Relaxed structures from a DFT study of the reaction Ge (adatom) + Si (top layer) → Ge (top layer) + Si (adatom) (incorporation of an adatom) on clean Si(001)-2×1, strained by +3.0% in its plane

They can include metastable forms and reference structures, such as a clean host or a free molecule. Learned potentials proposed many of the starting structures, and made any amorphous part.

A slab (GeH32Si112), relaxed in r2SCAN+rVV10 with the first 64 atoms held:
145
Lattice="15.836 0 0 0 15.836 0 0 0 22.5" pbc="T T F"
H 1.98 0.826 6
H 5.939 0.826 6
H 9.898 0.826 6
H 13.857 0.826 6
H 1.98 3.134 6
H 5.939 3.134 6
H 9.898 3.134 6
H 13.857 3.134 6
H 1.98 4.785 6
H 5.939 4.785 6
H 9.898 4.785 6
H 13.857 4.785 6
H 1.98 7.093 6
H 5.939 7.093 6
H 9.898 7.093 6
H 13.857 7.093 6
H 1.98 8.743 6
H 5.939 8.743 6
H 9.898 8.743 6
H 13.857 8.743 6
H 1.98 11.052 6
H 5.939 11.052 6
H 9.898 11.052 6
H 13.857 11.052 6
H 1.98 12.703 6
H 5.939 12.703 6
H 9.898 12.703 6
H 13.857 12.703 6
H 1.98 15.011 6
H 5.939 15.011 6
H 9.898 15.011 6
H 13.857 15.011 6
Si 1.98 1.98 6.943
Si 5.939 1.98 6.943
Si 9.898 1.98 6.943
Si 13.857 1.98 6.943
Si 1.98 5.939 6.943
Si 5.939 5.939 6.943
Si 9.898 5.939 6.943
Si 13.857 5.939 6.943
Si 1.98 9.898 6.943
Si 5.939 9.898 6.943
Si 9.898 9.898 6.943
Si 13.857 9.898 6.943
Si 1.98 13.857 6.943
Si 5.939 13.857 6.943
Si 9.898 13.857 6.943
Si 13.857 13.857 6.943
Si 0 1.98 8.273
Si 3.959 1.98 8.273
Si 7.918 1.98 8.273
Si 11.877 1.98 8.273
Si 0 5.939 8.273
Si 3.959 5.939 8.273
Si 7.918 5.939 8.273
Si 11.877 5.939 8.273
Si 0 9.898 8.273
Si 3.959 9.898 8.273
Si 7.918 9.898 8.273
Si 11.877 9.898 8.273
Si 0 13.857 8.273
Si 3.959 13.857 8.273
Si 7.918 13.857 8.273
Si 11.877 13.857 8.273
Si 4.02 0 9.596
Si 7.9 0.003 9.601
Si 11.933 0.001 9.597
Si 15.824 -0.001 9.601
Si 3.972 3.96 9.596
Si 7.866 3.955 9.607
Si 11.887 3.958 9.609
Si 15.782 3.963 9.588
Si 4.017 7.919 9.595
Si 7.905 7.917 9.605
Si 11.934 7.917 9.6
Si 15.819 7.917 9.605
Si 3.975 11.879 9.603
Si 7.86 11.876 9.599
Si 11.894 11.874 9.599
Si 15.778 11.877 9.595
Si 2.015 0.001 10.821
Si 9.925 0.003 10.821
Si 1.947 3.962 10.817
Si 2.012 7.92 10.821
Si 9.932 7.907 10.831
Si 1.946 11.879 10.821
Si 9.871 11.866 10.82
Si 9.869 3.94 10.856
Si 5.962 0.009 11.036
Si 13.883 0.004 11.027
Si 5.905 3.964 11.025
Si 13.841 3.973 11.014
Si 5.961 7.922 11.031
Si 13.878 7.916 11.041
Si 5.914 11.885 11.039
Si 13.831 11.872 11.03
Si 1.983 1.983 12.102
Si 9.87 1.95 12.148
Si 1.974 5.94 12.104
Si 9.892 5.931 12.129
Si 1.975 9.899 12.105
Si 9.893 9.889 12.116
Si 1.982 13.857 12.107
Si 9.874 13.855 12.084
Si 5.932 1.994 12.413
Si 13.888 2 12.384
Si 5.926 5.942 12.408
Si 13.848 5.931 12.427
Si 5.929 9.901 12.416
Si 13.851 9.899 12.425
Si 5.95 13.868 12.429
Si 13.865 13.856 12.41
Si 3.831 1.886 13.618
Si 11.806 1.939 13.601
Si 8.022 2.027 13.632
Si 0.136 2.086 13.615
Si 0.123 5.84 13.621
Si 8.015 5.79 13.615
Si 3.825 6.038 13.618
Si 3.825 9.805 13.621
Si 11.749 9.769 13.64
Si 0.125 9.999 13.624
Si 8.031 10.01 13.613
Si 0.13 13.758 13.625
Si 8.081 13.798 13.613
Si 11.733 13.875 13.579
Si 3.836 13.959 13.625
Si 11.745 6.019 13.652
Si 1.005 0.004 14.329
Si 2.948 3.961 14.33
Si 1.003 7.919 14.331
Si 10.833 11.831 14.342
Si 2.949 11.883 14.335
Si 10.819 3.951 14.363
Ge 8.888 7.891 14.416
Si 8.573 -0.001 14.769
Si 11.168 -0.001 14.806
Si 3.229 0.006 14.974
Si 8.582 3.926 15.009
Si 0.723 3.962 14.979
Si 3.227 7.92 14.971
Si 11.205 7.899 15.046
Si 0.723 11.878 14.984
Si 8.613 11.892 14.958
Si 9.841 0.973 16.406

A slab (GeH32Si112), relaxed in r2SCAN+rVV10 with the first 64 atoms held:
145
Lattice="15.836 0 0 0 15.836 0 0 0 22.5" pbc="T T F"
H 1.98 0.826 6
H 5.939 0.826 6
H 9.898 0.826 6
H 13.857 0.826 6
H 1.98 3.134 6
H 5.939 3.134 6
H 9.898 3.134 6
H 13.857 3.134 6
H 1.98 4.785 6
H 5.939 4.785 6
H 9.898 4.785 6
H 13.857 4.785 6
H 1.98 7.093 6
H 5.939 7.093 6
H 9.898 7.093 6
H 13.857 7.093 6
H 1.98 8.743 6
H 5.939 8.743 6
H 9.898 8.743 6
H 13.857 8.743 6
H 1.98 11.052 6
H 5.939 11.052 6
H 9.898 11.052 6
H 13.857 11.052 6
H 1.98 12.703 6
H 5.939 12.703 6
H 9.898 12.703 6
H 13.857 12.703 6
H 1.98 15.011 6
H 5.939 15.011 6
H 9.898 15.011 6
H 13.857 15.011 6
Si 1.98 1.98 6.943
Si 5.939 1.98 6.943
Si 9.898 1.98 6.943
Si 13.857 1.98 6.943
Si 1.98 5.939 6.943
Si 5.939 5.939 6.943
Si 9.898 5.939 6.943
Si 13.857 5.939 6.943
Si 1.98 9.898 6.943
Si 5.939 9.898 6.943
Si 9.898 9.898 6.943
Si 13.857 9.898 6.943
Si 1.98 13.857 6.943
Si 5.939 13.857 6.943
Si 9.898 13.857 6.943
Si 13.857 13.857 6.943
Si 0 1.98 8.273
Si 3.959 1.98 8.273
Si 7.918 1.98 8.273
Si 11.877 1.98 8.273
Si 0 5.939 8.273
Si 3.959 5.939 8.273
Si 7.918 5.939 8.273
Si 11.877 5.939 8.273
Si 0 9.898 8.273
Si 3.959 9.898 8.273
Si 7.918 9.898 8.273
Si 11.877 9.898 8.273
Si 0 13.857 8.273
Si 3.959 13.857 8.273
Si 7.918 13.857 8.273
Si 11.877 13.857 8.273
Si 3.973 0.002 9.597
Si 15.781 0.004 9.589
Si 4.017 3.96 9.592
Si 7.906 3.962 9.607
Si 11.932 3.961 9.602
Si 15.819 3.958 9.604
Si 3.976 7.92 9.604
Si 7.854 7.918 9.594
Si 11.895 7.915 9.597
Si 15.78 7.918 9.594
Si 4.021 11.878 9.596
Si 7.902 11.876 9.606
Si 11.931 11.875 9.601
Si 15.825 11.876 9.601
Si 7.866 15.83 9.606
Si 11.887 15.833 9.607
Si 1.947 0.004 10.817
Si 2.012 3.96 10.82
Si 9.931 3.966 10.839
Si 1.948 7.919 10.82
Si 9.867 7.911 10.805
Si 2.015 11.879 10.821
Si 9.927 11.864 10.836
Si 9.87 15.81 10.853
Si 5.907 0.006 11.027
Si 13.839 0.014 11.015
Si 5.958 3.966 11.027
Si 13.879 3.959 11.039
Si 5.914 7.925 11.042
Si 13.834 7.915 11.025
Si 5.961 11.885 11.037
Si 13.884 11.882 11.027
Si 1.975 1.981 12.104
Si 9.888 1.973 12.119
Si 1.977 5.94 12.104
Si 9.875 5.952 12.123
Si 1.982 9.898 12.105
Si 9.86 9.874 12.097
Si 1.983 13.861 12.102
Si 9.872 13.822 12.152
Si 5.929 1.988 12.406
Si 13.851 1.976 12.426
Si 5.935 5.938 12.418
Si 13.859 5.943 12.419
Si 5.953 9.91 12.429
Si 13.87 9.895 12.406
Si 5.933 13.871 12.415
Si 13.889 13.877 12.387
Si 0.125 1.881 13.623
Si 8.023 1.874 13.613
Si 3.828 2.083 13.619
Si 11.739 2.055 13.634
Si 3.828 5.842 13.62
Si 11.752 5.855 13.624
Si 0.128 6.041 13.624
Si 8.021 6.042 13.647
Si 0.133 9.797 13.624
Si 8.07 9.82 13.632
Si 11.746 9.897 13.586
Si 3.837 9.999 13.622
Si 3.831 13.765 13.617
Si 11.807 13.807 13.606
Si 8.024 13.915 13.638
Si 0.138 13.966 13.617
Si 2.946 0.006 14.329
Si 1.007 3.96 14.329
Si 8.886 3.958 14.314
Si 2.949 7.922 14.33
Si 1.006 11.882 14.326
Si 10.827 7.888 14.39
Si 10.82 15.821 14.367
Si 8.562 11.868 14.766
Si 11.176 11.863 14.806
Si 11.116 3.96 14.944
Si 0.721 0.005 14.989
Si 3.231 3.962 14.98
Si 0.724 7.919 14.989
Si 3.229 11.883 14.97
Si 8.584 15.829 14.998
Ge 8.524 7.932 15.192
Si 9.837 12.825 16.398
